Relaxed point defects in Sb16Se21S3 (P-1)

Each is one defect in a periodic cell, named by the atoms that it adds and removes. Nearby atoms may have rearranged, and its site needn't be the most stable one. Unless it was free, the lattice is the bulk crystal's, which may come from another functional.

One interstitial H atom (HS6Sb32Se42, charge -1), loosely relaxed in r2SCAN+rVV10:
81
Lattice="14.0461 -0.0598 -0.0015 -5.0119 13.1232 -0.0068 4.5357 6.5214 11.9805" pbc="T T T"
Sb 10.375 1.28 0.281
Sb -1.393 4.585 0.296
Sb 0.861 7.87 0.316
Sb 3.09 11.161 0.315
S 2.84 1.696 0.525
Se 5.206 4.89 0.617
Se 7.475 8.115 0.65
Se 9.737 11.403 0.658
Se 10.375 3.655 1.472
Se -1.397 7 1.497
Se 0.877 10.303 1.503
Se 3.102 13.574 1.503
Sb 2.467 4.24 1.672
Sb 7.045 10.806 1.722
Sb 14.243 0.962 1.772
Sb 4.685 7.602 1.752
Se 6.635 13.51 2.441
Se 13.896 3.678 2.489
Se 2.107 6.969 2.493
Se 4.385 10.288 2.48
Se 5.795 2.029 3.477
Se 8.033 5.346 3.455
Se -1.532 11.902 3.462
S 10.354 8.576 3.647
Sb 8.413 2.723 4.215
Sb 10.699 6.121 4.225
Sb 12.716 9.152 4.205
Sb 1.118 12.468 4.236
Se 4.431 5.276 4.416
Se 6.75 8.546 4.415
Se 8.973 12.094 4.393
Se -2.76 15.274 4.381
Se 11.174 3.191 5.344
Se 1.64 9.741 5.348
Se 3.889 13.011 5.292
S 13.207 6.565 5.423
Sb 6.639 6.19 5.589
Sb 11.131 12.81 5.557
Sb -0.542 16.033 5.608
Sb 6.961 13.437 6.191
Sb 8.417 9.261 6.348
Sb 4.386 10.168 6.312
Sb 14.147 3.589 6.364
Sb 2.311 6.812 6.378
S 0.407 13.017 6.52
Se 9.766 6.473 6.626
Se 2.551 16.337 6.607
Se 12.109 9.837 6.658
H 7.418 8.21 7.374
Se 4.533 7.686 7.488
Se 6.774 11.079 7.548
Se 9.148 14.314 7.501
Se 16.429 4.358 7.58
Sb 12.419 7.138 7.689
Sb 0.653 10.442 7.655
Sb 2.981 13.587 7.661
Sb 5.272 16.857 7.717
S 3.301 11.033 8.368
Se 15.059 7.694 8.479
Se 5.607 14.207 8.459
Se 7.861 17.566 8.503
Se 11.506 12.634 9.442
Se 6.939 6.074 9.486
Se 9.227 9.362 9.509
Se -0.267 15.921 9.496
Sb 6.577 8.739 10.24
Sb 8.905 12.031 10.213
Sb 11.172 15.326 10.261
Sb -0.697 18.58 10.266
Se 10.496 6.056 10.414
Se 12.734 9.302 10.424
Se 15.049 12.583 10.398
Se 3.249 15.931 10.449
Se 3.867 8.184 11.33
Se 6.131 11.481 11.306
Se 8.418 14.747 11.343
S 10.812 17.882 11.427
Sb 12.789 11.721 11.596
Sb 3.243 18.324 11.623
Sb 10.536 8.427 11.663
Sb 15.072 14.954 11.67

One interstitial B atom (BS6Sb32Se42, charge +3), loosely relaxed in r2SCAN+rVV10:
81
Lattice="14.0461 -0.0598 -0.0015 -5.0119 13.1232 -0.0068 4.5357 6.5214 11.9805" pbc="T T T"
Sb 10.415 1.338 0.282
Sb -1.41 4.636 0.322
Sb 0.807 7.853 0.336
Sb 3.07 11.06 0.278
S 2.742 1.703 0.584
Se 7.461 8.089 0.637
Se 9.762 11.401 0.637
Se 5.155 4.922 0.653
Se 10.378 3.682 1.489
Se 0.866 10.277 1.507
Se -1.436 7.022 1.557
Sb 7.177 10.747 1.639
Sb 14.557 1.081 1.685
Sb 4.776 7.374 1.706
Se 3.213 13.474 1.656
Sb 2.366 4.398 1.804
Se 13.869 3.671 2.511
Se 2.107 7.007 2.522
Se 6.414 13.381 2.544
Se 4.434 10.524 2.555
B 4.554 12.561 2.97
Se 5.738 2.031 3.425
Se 8.009 5.324 3.489
Se -1.479 11.908 3.518
S 10.312 8.569 3.629
Sb 8.368 2.691 4.189
Sb 1.134 12.456 4.21
Sb 10.682 5.982 4.327
Sb 12.823 9.137 4.301
Se 6.753 8.599 4.437
Se 9.025 11.866 4.432
Se -2.859 15.217 4.39
Se 4.428 5.349 4.458
Se 4.048 12.92 4.935
Se 11.071 3.233 5.339
Se 1.537 9.745 5.308
S 13.178 6.552 5.462
Sb -0.561 16.044 5.542
Sb 6.713 6.225 5.638
Sb 9.025 9.431 5.633
Sb 11.191 12.781 5.629
Sb 4.58 10.162 6.263
Sb 6.837 13.349 6.26
Sb 14.125 3.534 6.404
Sb 2.346 6.818 6.404
S 0.508 13.047 6.533
Se 2.492 16.234 6.601
Se 9.685 6.54 6.659
Se 12.025 9.843 6.674
Se 6.823 10.972 7.49
Se 9.083 14.241 7.525
Se 16.397 4.353 7.585
Se 4.548 7.76 7.555
Sb 12.428 7.095 7.743
Sb 0.725 10.406 7.679
Sb 5.182 16.861 7.725
Sb 2.643 13.686 8.006
S 3.248 11.143 8.232
Se 5.417 14.195 8.369
Se 15.063 7.69 8.513
Se 7.798 17.524 8.525
Se 6.954 6.125 9.515
Se 9.113 9.368 9.521
Se 11.437 12.583 9.469
Se -0.301 15.916 9.492
Sb 6.467 8.758 10.24
Sb 8.832 12.063 10.197
Sb 11.13 15.344 10.236
Sb -0.706 18.551 10.23
Se 15.032 12.583 10.407
Se 10.546 6.068 10.504
Se 12.694 9.23 10.532
Se 3.23 15.926 10.451
Se 3.802 8.164 11.416
Se 6.102 11.495 11.367
Se 8.398 14.794 11.417
S 10.854 17.85 11.384
Sb 10.413 8.465 11.606
Sb 12.746 11.712 11.613
Sb 3.249 18.307 11.642
Sb 15.05 14.968 11.672

One interstitial B atom (BS6Sb32Se42, charge +1), loosely relaxed in r2SCAN+rVV10:
81
Lattice="14.0461 -0.0598 -0.0015 -5.0119 13.1232 -0.0068 4.5357 6.5214 11.9805" pbc="T T T"
Sb 10.382 1.326 0.256
Sb -1.404 4.625 0.267
Sb 0.794 7.82 0.303
Sb 3.036 11.062 0.267
S 2.716 1.725 0.579
Se 9.721 11.4 0.645
Se 5.079 4.912 0.661
Se 7.421 8.089 0.658
Se 10.359 3.664 1.467
Se -1.465 7.008 1.518
Se 0.836 10.26 1.486
Sb 7.158 10.733 1.635
Sb 14.516 1.077 1.682
Sb 4.772 7.415 1.696
Se 3.2 13.459 1.671
Sb 2.374 4.396 1.78
Se 13.836 3.666 2.486
Se 2.084 7.009 2.508
Se 4.394 10.504 2.539
Se 6.398 13.39 2.522
B 4.556 12.549 2.969
Se 5.72 2.051 3.437
Se 8.024 5.357 3.477
Se -1.506 11.874 3.478
S 10.336 8.558 3.642
Sb 8.327 2.732 4.228
Sb 1.099 12.478 4.245
Sb 10.686 5.997 4.34
Sb 12.832 9.134 4.304
Se 6.782 8.603 4.399
Se 9.029 11.861 4.403
Se -2.851 15.205 4.39
Se 4.444 5.347 4.481
Se 4.054 12.905 4.946
Se 1.563 9.77 5.314
Se 11.075 3.221 5.356
S 13.193 6.562 5.49
Sb 8.977 9.466 5.614
Sb 11.235 12.757 5.616
Sb -0.555 16.046 5.571
Sb 6.742 6.186 5.67
Sb 4.559 10.169 6.263
Sb 6.844 13.378 6.271
Sb 14.124 3.54 6.405
Sb 2.339 6.84 6.425
S 0.38 13.046 6.51
Se 2.434 16.387 6.595
Se 9.708 6.533 6.682
Se 12.06 9.844 6.682
Se 4.564 7.735 7.542
Se 6.836 10.975 7.471
Se 9.129 14.253 7.506
Se 16.382 4.365 7.592
Sb 0.754 10.546 7.657
Sb 5.188 16.884 7.731
Sb 12.466 7.136 7.772
Sb 2.983 13.603 7.936
S 3.317 11.044 8.313
Se 15.068 7.741 8.518
Se 5.598 14.216 8.486
Se 7.795 17.542 8.529
Se 9.089 9.366 9.532
Se 11.451 12.556 9.531
Se -0.322 15.907 9.467
Se 6.945 6.102 9.557
Sb 6.437 8.723 10.223
Sb 8.846 12.071 10.189
Sb 11.139 15.301 10.231
Sb -0.723 18.522 10.229
Se 15.061 12.58 10.293
Se 3.222 15.911 10.368
Se 10.503 6.097 10.562
Se 12.656 9.241 10.564
Se 3.774 8.159 11.406
Se 6.058 11.491 11.355
Se 8.367 14.795 11.406
S 10.83 17.842 11.38
Sb 15.12 14.891 11.578
Sb 10.357 8.518 11.652
Sb 12.844 11.677 11.702
Sb 3.258 18.262 11.709

One interstitial B atom (BS6Sb32Se42, charge +2, atomic moments summing to 0.5 μB), loosely relaxed in r2SCAN+rVV10:
81
Lattice="14.0461 -0.0598 -0.0015 -5.0119 13.1232 -0.0068 4.5357 6.5214 11.9805" pbc="T T T"
Sb 10.4 1.316 0.274
Sb -1.418 4.623 0.294
Sb 0.802 7.837 0.322
Sb 3.056 11.058 0.282
S 2.714 1.72 0.588
Se 9.744 11.398 0.64
Se 5.094 4.919 0.67
Se 7.433 8.082 0.651
Se 10.361 3.665 1.476
Se -1.459 7.011 1.529
Se 0.851 10.268 1.499
Sb 7.172 10.728 1.637
Sb 14.529 1.077 1.689
Sb 4.754 7.378 1.712
Se 3.208 13.468 1.666
Sb 2.357 4.392 1.796
Se 13.839 3.664 2.501
Se 2.08 7.006 2.526
Se 6.41 13.381 2.536
Se 4.421 10.517 2.552
B 4.556 12.555 2.97
Se 5.727 2.046 3.429
Se 8.023 5.353 3.474
Se -1.507 11.882 3.482
S 10.329 8.565 3.64
Sb 8.342 2.725 4.216
Sb 1.098 12.471 4.231
Sb 10.689 5.991 4.334
Sb 12.832 9.134 4.298
Se 6.77 8.611 4.413
Se 9.023 11.866 4.419
Se -2.852 15.21 4.389
Se 4.444 5.356 4.469
Se 4.046 12.916 4.94
Se 11.076 3.231 5.345
Se 1.556 9.765 5.309
S 13.198 6.556 5.474
Sb 6.741 6.212 5.647
Sb 8.992 9.459 5.62
Sb 11.228 12.765 5.612
Sb -0.551 16.05 5.558
Sb 4.566 10.166 6.279
Sb 6.848 13.366 6.277
Sb 14.13 3.533 6.403
Sb 2.342 6.837 6.418
S 0.409 13.044 6.51
Se 2.457 16.346 6.596
Se 9.707 6.54 6.672
Se 12.052 9.845 6.674
Se 4.567 7.741 7.545
Se 6.836 10.975 7.484
Se 9.117 14.244 7.518
Se 16.392 4.362 7.586
Sb 0.729 10.515 7.651
Sb 5.19 16.907 7.717
Sb 12.475 7.123 7.757
Sb 2.908 13.633 7.913
S 3.292 11.077 8.296
Se 15.072 7.729 8.514
Se 5.54 14.226 8.454
Se 7.803 17.538 8.523
Se 6.946 6.11 9.533
Se 9.101 9.366 9.526
Se 11.434 12.556 9.501
Se -0.315 15.9 9.47
Sb 6.446 8.736 10.233
Sb 8.833 12.063 10.198
Sb 11.138 15.311 10.232
Sb -0.722 18.522 10.228
Se 14.995 12.562 10.365
Se 3.214 15.937 10.414
Se 10.53 6.075 10.527
Se 12.679 9.226 10.533
Se 3.788 8.154 11.411
Se 6.068 11.49 11.364
Se 8.378 14.791 11.421
S 10.844 17.838 11.382
Sb 10.393 8.479 11.621
Sb 15.073 14.926 11.629
Sb 12.802 11.685 11.658
Sb 3.247 18.285 11.672

One interstitial Na atom (NaS6Sb32Se42, charge +1), loosely relaxed in r2SCAN+rVV10:
81
Lattice="14.0461 -0.0598 -0.0015 -5.0119 13.1232 -0.0068 4.5357 6.5214 11.9805" pbc="T T T"
Sb 10.314 1.28 0.319
Sb -1.475 4.628 0.289
Sb 0.828 7.863 0.373
Sb 3.094 11.136 0.352
S 2.795 1.684 0.477
Se 5.212 4.856 0.595
Se 7.468 8.084 0.632
Se 9.728 11.386 0.594
Sb 14.396 0.973 1.491
Se 10.367 3.648 1.521
Se -1.462 7.012 1.535
Se 0.864 10.29 1.531
Se 3.076 13.558 1.531
Sb 2.473 4.301 1.676
Sb 4.722 7.593 1.743
Sb 7.027 10.825 1.707
Se 13.921 3.692 2.415
Se 6.652 13.466 2.404
Se 2.111 6.954 2.516
Se 4.399 10.259 2.501
Se 5.758 2.035 3.473
Se 8.03 5.324 3.49
Se -1.449 11.855 3.495
S 10.322 8.552 3.626
Sb 8.358 2.687 4.23
Sb 1.149 12.468 4.227
Sb 10.684 5.967 4.329
Sb 12.847 9.108 4.28
Se -2.78 15.177 4.332
Se 6.76 8.609 4.438
Se 9.065 11.858 4.391
Na 8.29 14.78 4.378
Se 4.442 5.313 4.461
Se 1.554 9.742 5.325
Se 11.029 3.268 5.424
Se 3.886 13.044 5.371
S 13.183 6.536 5.502
Sb 6.709 6.214 5.624
Sb 9.03 9.434 5.608
Sb 11.253 12.754 5.578
Sb -0.567 16.038 5.594
Sb 2.33 6.829 6.348
Sb 4.519 10.141 6.344
S 0.383 13.018 6.514
Sb 14.102 3.668 6.581
Se 12.038 9.831 6.646
Sb 6.697 13.349 6.57
Se 2.463 16.354 6.626
Se 9.694 6.557 6.667
Se 4.543 7.704 7.506
Se 9.131 14.275 7.508
Se 16.417 4.391 7.614
Se 6.797 10.931 7.577
Sb 0.741 10.417 7.707
Sb 2.79 13.604 7.668
Sb 12.413 7.183 7.761
Sb 5.12 16.945 7.806
S 3.241 11.014 8.35
Se 15.064 7.692 8.482
Se 5.475 14.289 8.629
Se 7.765 17.595 8.628
Se 6.937 6.063 9.448
Se 11.494 12.601 9.414
Se 9.218 9.316 9.455
Se -0.301 15.881 9.458
Sb 6.573 8.754 10.165
Sb 8.89 11.988 10.194
Sb -0.703 18.527 10.192
Sb 11.112 15.285 10.26
Se 10.49 6.029 10.436
Se 12.725 9.278 10.447
Se 15.03 12.561 10.411
Se 3.235 15.931 10.464
Se 3.856 8.189 11.203
Se 6.15 11.469 11.289
Se 8.393 14.719 11.347
S 10.799 17.855 11.402
Sb 10.503 8.434 11.628
Sb 12.722 11.737 11.59
Sb 15.037 14.95 11.63
Sb 3.22 18.334 11.608

One interstitial Na atom (NaS6Sb32Se42, charge -1), relaxed in r2SCAN+rVV10:
81
Lattice="14.0461 -0.0598 -0.0015 -5.0119 13.1232 -0.0068 4.5357 6.5214 11.9805" pbc="T T T"
Sb 10.198 1.351 0.229
Sb 0.678 7.949 0.269
Sb -1.423 4.576 0.374
Sb 3.071 11.143 0.359
Se 5.017 4.796 0.734
Se 7.352 8.146 0.736
Se 9.699 11.54 0.746
S 3.675 1.054 0.867
Se 10.252 3.632 1.536
Se -1.469 7.087 1.572
Se 0.84 10.357 1.561
Se 3.011 13.526 1.57
Sb 4.711 7.606 1.786
Sb 6.991 10.804 1.762
Sb 13.944 1.056 1.905
Sb 2.271 4.579 1.918
Se 4.366 10.259 2.538
Se 6.469 13.518 2.548
Se 2.01 7.113 2.6
Se 13.67 3.799 2.673
Se 8.047 5.347 3.432
Se 5.736 2.112 3.546
S 10.325 8.572 3.588
Se -1.559 11.885 3.556
Sb 8.332 2.705 4.223
Sb 10.741 5.946 4.242
Sb 12.828 9.185 4.282
Sb 1.063 12.534 4.279
Se 6.747 8.633 4.445
Se -2.816 15.228 4.429
Se 4.432 5.359 4.528
Se 8.984 11.911 4.505
Se 1.52 9.8 5.337
Se 3.821 13.07 5.335
Se 11.088 3.277 5.356
S 13.175 6.543 5.448
Sb 6.872 6.236 5.635
Sb 9.049 9.346 5.617
Sb 11.172 12.802 5.683
Sb -0.611 16.116 5.689
Sb 2.329 6.821 6.282
Sb 6.859 13.388 6.265
Sb 14.126 3.549 6.37
Sb 4.433 10.241 6.425
Se 9.643 6.609 6.535
S 0.318 13.076 6.567
Se 2.496 16.423 6.62
Se 11.991 9.815 6.666
Se 9.085 14.277 7.519
Se 16.366 4.408 7.571
Sb 12.468 7.119 7.741
Se 4.372 7.841 7.693
Sb 0.651 10.478 7.716
Se 6.671 11.103 7.672
Sb 2.87 13.694 7.698
Sb 5.21 16.911 7.75
Sb 7.192 8.253 8.331
Se 15.029 7.695 8.43
S 3.17 11.107 8.411
Se 5.542 14.304 8.437
Se 7.828 17.552 8.514
Se 6.975 5.779 9.431
Se 9.46 9.334 9.437
Se 11.381 12.603 9.558
Se -0.359 15.972 9.582
Sb 8.861 11.913 10.288
Sb 11.029 15.342 10.347
Sb -0.671 18.575 10.323
Se 12.965 9.35 10.411
Se 3.233 15.618 10.424
Se 10.509 6.008 10.479
Se 14.942 12.602 10.458
Na 6.515 8.779 11.158
Se 8.366 14.705 11.388
Se 3.725 8.309 11.479
Se 5.929 11.54 11.497
S 10.764 17.882 11.464
Sb 12.801 11.618 11.667
Sb 15.107 14.934 11.699
Sb 10.382 8.334 11.804
Sb 3.274 18.417 11.768

One interstitial Na atom (NaS6Sb32Se42, atomic moments summing to 0.5 μB), relaxed in r2SCAN+rVV10:
81
Lattice="14.0461 -0.0598 -0.0015 -5.0119 13.1232 -0.0068 4.5357 6.5214 11.9805" pbc="T T T"
Sb 10.192 1.363 0.237
Sb 0.67 7.953 0.275
Sb -1.437 4.589 0.373
Sb 3.036 11.172 0.364
Se 5.007 4.83 0.722
Se 7.352 8.148 0.723
Se 9.67 11.548 0.734
S 3.676 1.057 0.917
Se 10.253 3.644 1.534
Se -1.482 7.088 1.568
Se 0.816 10.369 1.561
Se 2.997 13.547 1.574
Sb 4.708 7.62 1.784
Sb 6.99 10.805 1.76
Sb 13.949 1.058 1.886
Sb 2.273 4.578 1.898
Se 4.359 10.275 2.522
Se 6.475 13.518 2.549
Se 2.008 7.111 2.601
Se 13.68 3.801 2.66
Se 8.086 5.32 3.416
Se 5.744 2.115 3.565
S 10.357 8.535 3.572
Se -1.559 11.878 3.572
Sb 8.334 2.676 4.247
Sb 10.831 5.915 4.282
Sb 12.862 9.2 4.296
Sb 1.06 12.539 4.296
Se 6.745 8.624 4.411
Se 4.437 5.354 4.523
Se 8.986 11.89 4.498
Se -2.801 15.217 4.453
Se 1.513 9.802 5.348
Se 11.12 3.222 5.39
Se 3.818 13.071 5.353
Sb 6.821 6.174 5.519
S 13.229 6.526 5.476
Sb 9.078 9.388 5.522
Sb 11.183 12.792 5.708
Sb -0.594 16.094 5.719
Sb 2.327 6.845 6.327
Sb 6.823 13.397 6.31
Sb 14.121 3.549 6.375
Sb 4.426 10.243 6.418
Se 9.76 6.513 6.573
S 0.294 13.091 6.573
Se 2.503 16.436 6.636
Se 11.979 9.796 6.673
Se 9.08 14.267 7.516
Se 16.375 4.416 7.572
Se 4.436 7.845 7.679
Sb 0.652 10.472 7.737
Se 6.677 11.041 7.659
Sb 2.862 13.691 7.721
Sb 12.455 7.1 7.759
Sb 5.224 16.917 7.774
Sb 7.316 8.179 8.158
S 3.169 11.099 8.413
Se 15.053 7.712 8.453
Se 5.527 14.267 8.47
Se 7.837 17.544 8.533
Se 6.916 5.9 9.486
Se 9.336 9.357 9.492
Se 11.36 12.601 9.545
Se -0.361 15.995 9.572
Sb 8.787 12.02 10.315
Sb 11.063 15.31 10.314
Se 12.933 9.349 10.4
Se 14.94 12.606 10.448
Se 3.223 15.654 10.414
Sb -0.818 18.602 10.355
Se 10.499 6.026 10.482
Na 6.573 8.734 11.081
Se 8.365 14.716 11.377
S 10.771 17.89 11.45
Se 3.746 8.312 11.46
Se 5.94 11.518 11.474
Sb 12.785 11.627 11.641
Sb 15.095 14.947 11.678
Sb 10.359 8.341 11.821
Sb 3.267 18.441 11.773

One interstitial N atom (NS6Sb32Se42, charge -3), loosely relaxed in r2SCAN+rVV10:
81
Lattice="14.0461 -0.0598 -0.0015 -5.0119 13.1232 -0.0068 4.5357 6.5214 11.9805" pbc="T T T"
Sb 10.431 1.314 0.169
Sb -1.432 4.494 0.184
Sb 2.901 11.308 0.234
Sb 0.603 7.995 0.278
S 3.025 1.597 0.456
Se 5.137 4.924 0.588
Se 7.39 8.157 0.629
Se 9.783 11.4 0.634
Se 10.365 3.648 1.442
Se 0.831 10.317 1.543
Se 2.932 13.552 1.534
Sb 2.474 4.382 1.643
Se -1.486 7.192 1.593
Sb 4.647 7.665 1.72
Sb 6.972 10.82 1.665
Se 2.087 6.991 2.429
Se 4.354 10.294 2.392
Se 13.843 3.987 2.524
Se 6.344 13.453 2.486
Sb 8.864 14.404 2.525
Se -1.556 11.85 3.417
Se 5.778 2.097 3.51
Se 8.039 5.321 3.487
S 10.266 8.483 3.702
Sb 1.139 12.531 4.204
Sb 8.432 2.665 4.302
Sb 12.792 9.022 4.294
Se 4.481 5.346 4.44
Sb 10.673 5.895 4.375
Se 6.717 8.568 4.401
Se 9.062 11.632 4.436
Se -2.557 15.212 4.397
N 8.419 14.694 4.503
Se 1.507 9.778 5.292
Se 3.714 13.057 5.331
Se 10.985 3.242 5.471
S 13.142 6.586 5.455
Sb 6.715 6.199 5.607
Sb 8.923 9.317 5.733
Sb 11.609 12.542 5.716
Sb 7.405 13.338 5.69
Sb -0.41 16.108 5.727
Sb 9.342 16.126 5.667
Sb 2.42 6.695 6.368
Sb 4.673 10.104 6.388
S 0.112 13.097 6.417
Se 11.965 9.888 6.65
Se 2.466 16.365 6.649
Se 9.711 6.486 6.715
Se 4.569 7.698 7.524
Se 9.041 14.278 7.531
Se 16.571 4.42 7.636
Se 6.841 10.764 7.59
Sb 0.765 10.347 7.694
Sb 12.438 6.908 7.817
Sb 3.08 13.61 7.791
Sb 5.308 16.803 7.937
S 3.294 11.001 8.359
Se 15.081 7.662 8.464
Se 5.547 14.162 8.494
Se 7.857 17.511 8.461
Se 6.968 6.032 9.419
Se 9.232 9.329 9.454
Se 11.475 12.651 9.461
Se -0.288 15.944 9.523
Sb 6.703 8.762 10.191
Sb 8.859 12.077 10.175
Sb 11.064 15.334 10.24
Sb -0.712 18.507 10.227
Se 12.719 9.339 10.416
Se 14.998 12.619 10.403
Se 10.436 6.109 10.502
Se 3.152 15.952 10.539
Se 6.126 11.442 11.246
Se 8.408 14.722 11.259
S 10.806 17.916 11.35
Se 3.527 8.449 11.42
Sb 12.826 11.692 11.586
Sb 10.383 8.484 11.737
Sb 3.043 18.472 11.69
Sb 14.998 15.053 11.788

One interstitial N atom (NS6Sb32Se42, charge -1), loosely relaxed in r2SCAN+rVV10:
81
Lattice="14.0461 -0.0598 -0.0015 -5.0119 13.1232 -0.0068 4.5357 6.5214 11.9805" pbc="T T T"
Sb 10.401 1.235 0.345
Sb -1.406 4.624 0.278
Sb 0.855 7.903 0.305
Sb 3.102 11.162 0.367
S 2.823 1.71 0.544
Se 5.214 4.881 0.606
Se 7.502 8.138 0.599
Se 9.774 11.387 0.661
Se 10.391 3.663 1.477
Se -1.372 7.042 1.483
Se 0.881 10.314 1.542
Se 3.123 13.558 1.558
Sb 14.307 1.035 1.726
Sb 2.489 4.315 1.696
Sb 7.075 10.812 1.723
Sb 4.741 7.609 1.757
Se 13.907 3.704 2.464
Se 2.141 7.002 2.481
Se 4.426 10.268 2.51
Se 6.688 13.51 2.487
S 9.844 8.002 2.948
Se 7.869 5.146 3.439
Se 5.724 1.977 3.521
Se -1.528 11.969 3.52
Sb 10.419 5.78 4.064
N 10.442 9.033 4.124
Sb 8.276 2.52 4.25
Sb 12.523 9.205 4.292
Sb 1.082 12.358 4.267
Se 4.426 5.338 4.43
Se -2.829 15.309 4.392
Se 6.836 8.634 4.522
Se 8.99 12.011 4.521
Se 1.491 9.738 5.343
Se 11.156 3.047 5.418
S 13.192 6.541 5.412
Se 3.865 12.969 5.365
Sb 6.734 6.244 5.632
Sb 11.172 12.879 5.645
Sb -0.617 16.122 5.626
Sb 9.17 9.45 5.752
Sb 14.067 3.589 6.341
Sb 2.285 6.825 6.344
Se 9.637 6.623 6.413
Sb 4.566 10.107 6.401
Sb 6.839 13.381 6.369
S 0.427 12.991 6.577
Se 2.505 16.286 6.645
Se 11.99 9.927 6.732
Se 4.526 7.659 7.544
Se 9.113 14.315 7.526
Se 16.376 4.389 7.551
Se 6.743 10.971 7.646
Sb 12.456 7.087 7.658
Sb 0.735 10.443 7.715
Sb 2.855 13.585 7.681
Sb 5.244 16.803 7.756
S 3.231 10.969 8.38
Se 15.032 7.66 8.487
Se 7.837 17.564 8.519
Se 5.565 14.258 8.571
Se 11.5 12.633 9.449
Se 6.962 6.083 9.487
Se 9.213 9.325 9.494
Se -0.263 15.926 9.458
Sb 6.584 8.763 10.243
Sb 8.885 12.007 10.21
Sb 11.136 15.31 10.227
Sb -0.661 18.547 10.263
Se 10.527 6.06 10.435
Se 15.048 12.575 10.412
Se 12.731 9.285 10.454
Se 3.286 15.96 10.465
Se 3.872 8.196 11.339
Se 6.157 11.491 11.306
Se 8.471 14.738 11.338
S 10.818 17.901 11.444
Sb 12.79 11.706 11.596
Sb 3.272 18.345 11.629
Sb 10.503 8.448 11.655
Sb 15.057 14.983 11.665

One interstitial N atom (NS6Sb32Se42, charge +1), loosely relaxed in r2SCAN+rVV10:
81
Lattice="14.0461 -0.0598 -0.0015 -5.0119 13.1232 -0.0068 4.5357 6.5214 11.9805" pbc="T T T"
Sb -1.451 4.619 0.344
Sb 3.142 11.136 0.327
Sb 10.361 1.277 0.425
Sb 0.845 7.875 0.366
S 2.783 1.712 0.553
Se 5.19 4.863 0.627
Se 9.734 11.397 0.621
Se 7.484 8.099 0.655
Se 0.892 10.315 1.499
Se 3.087 13.552 1.548
Se 10.345 3.695 1.552
Se -1.435 7.03 1.554
Sb 14.313 1.032 1.707
Sb 2.468 4.281 1.706
Sb 7.021 10.849 1.738
Sb 4.71 7.591 1.761
Se 13.894 3.668 2.498
Se 2.113 6.979 2.522
Se 4.392 10.273 2.515
Se 6.677 13.502 2.551
S 10.538 8.882 3.209
Se 5.708 1.995 3.473
Se 7.921 5.321 3.498
Se -1.342 11.897 3.461
Sb 8.274 2.684 4.198
Sb 10.604 5.88 4.239
Sb 12.945 9.065 4.18
N 9.531 9.758 4.163
Sb 1.217 12.448 4.202
Se 9.276 11.647 4.254
Se -2.819 15.159 4.395
Se 4.383 5.267 4.459
Se 6.628 8.541 4.632
Se 11 3.388 5.284
S 13.139 6.527 5.376
Se 1.666 9.74 5.363
Se 3.926 13.077 5.378
Sb 11.408 12.664 5.607
Sb -0.604 16.01 5.62
Sb 6.595 6.137 5.694
Sb 8.789 9.314 6.064
Sb 14.2 3.443 6.306
Sb 2.314 6.777 6.34
Sb 4.443 10.139 6.369
Sb 6.77 13.422 6.394
Se 9.61 6.722 6.514
Se 11.978 9.779 6.495
S 0.438 12.993 6.507
Se 2.451 16.328 6.619
Se 9.173 14.189 7.45
Se 16.356 4.328 7.575
Se 4.457 7.695 7.58
Se 6.696 11.139 7.643
Sb 2.79 13.665 7.649
Sb 12.479 7.104 7.685
Sb 0.759 10.413 7.716
Sb 5.219 16.98 7.758
S 3.192 11.022 8.403
Se 7.826 17.529 8.437
Se 15.029 7.646 8.471
Se 5.567 14.427 8.489
Se 11.477 12.615 9.446
Se 6.927 6.097 9.497
Se 9.19 9.32 9.505
Se -0.303 15.923 9.466
Sb 8.864 11.984 10.226
Sb -0.693 18.572 10.25
Sb 6.53 8.761 10.269
Sb 11.134 15.291 10.28
Se 10.517 6.038 10.405
Se 12.744 9.279 10.445
Se 15.025 12.574 10.438
Se 3.247 15.94 10.458
Se 3.85 8.197 11.337
Se 6.123 11.489 11.334
Se 8.394 14.738 11.367
S 10.773 17.909 11.461
Sb 10.543 8.418 11.638
Sb 12.743 11.728 11.602
Sb 15.017 14.996 11.644
Sb 3.27 18.323 11.618
